Relaxed surfaces of AuNb6In (P4/mmm)

Miller indices refer to the conventional cell with roughly a = 3.3 Å, c = 13.5 Å. A slab's termination, or an adsorbate's site, needn't be the most stable one. Unless it was free, the lattice is the bulk crystal's, which may come from another functional.

A (001) slab with In beyond the crystal's formula (AuIn2Nb6), relaxed in r2SCAN:
9
Lattice="3.4044 0 0 0 3.4044 0 0 0 27.4211" pbc="T T F"
In 0 0 7.422
Nb 1.702 1.702 9.108
Nb 0 0 10.615
Nb 1.702 1.702 12.085
Au 0 0 13.711
Nb 1.702 1.702 15.336
Nb 0 0 16.806
Nb 1.702 1.702 18.313
In 0 0 19.999

A (001) slab with In3 beyond the crystal's formula (AuIn4Nb6), relaxed in r2SCAN:
11
Lattice="3.4044 0 0 0 3.4044 0 0 0 30.9138" pbc="T T F"
In 1.702 1.702 6.861
In 0 0 9.115
Nb 1.702 1.702 10.889
Nb 0 0 12.353
Nb 1.702 1.702 13.827
Au 0 0 15.457
Nb 1.702 1.702 17.087
Nb 0 0 18.561
Nb 1.702 1.702 20.025
In 0 0 21.799
In 1.702 1.702 24.053
